Relaxed crystal structures

La4CoBr5 (C2/m), relaxed in r2SCAN:
{"group": "C2/m", "cell": {"a": 19.195, "b": 4.146, "c": 8.792, "beta": 105.63}, "sites": [["La", "4i", 0.1515, 0, 0.0968], ["La", "4i", 0.4993, 0, 0.2161], ["Co", "2a", 0, 0, 0], ["Br", "2c", 0, 0, 0.5], ["Br", "4i", 0.3274, 0, 0.1545], ["Br", "4i", 0.3325, 0, 0.6414]]}

LaThCo4 (Pmmm), relaxed in r2SCAN:
{"group": "Pmmm", "cell": {"a": 4.012, "b": 4.135, "c": 6.946}, "sites": [["La", "1a", 0, 0, 0], ["Th", "1d", 0.5, 0, 0.5], ["Co", "2r", 0, 0.5, 0.3369], ["Co", "2t", 0.5, 0.5, 0.1706]]}

LaThCo4 (F-43m), no spin, relaxed in r2SCAN:
{"group": "F-43m", "cell": {"a": 7.181}, "sites": [["La", "4a", 0, 0, 0], ["Th", "4c", 0.25, 0.25, 0.25], ["Co", "16e", 0.6249, 0.6249, 0.6249]]}

LaThCo4 (F-43m), relaxed in PBEsol:
{"group": "F-43m", "cell": {"a": 7.119}, "sites": [["La", "4a", 0, 0, 0], ["Th", "4c", 0.25, 0.25, 0.25], ["Co", "16e", 0.6249, 0.6249, 0.6249]]}

La2Co2Ag (Cmmm), relaxed in r2SCAN:
{"group": "Cmmm", "cell": {"a": 3.945, "b": 14.193, "c": 4.057}, "sites": [["La", "4i", 0, 0.1316, 0], ["Co", "4j", 0, 0.2879, 0.5], ["Ag", "2c", 0.5, 0, 0.5]]}

LaCo2As2 (I4/mmm), relaxed in PBEsol:
{"group": "I4/mmm", "cell": {"a": 4.016, "c": 10.306}, "sites": [["La", "2a", 0, 0, 0], ["Co", "4d", 0, 0.5, 0.25], ["As", "4e", 0, 0, 0.362]]}
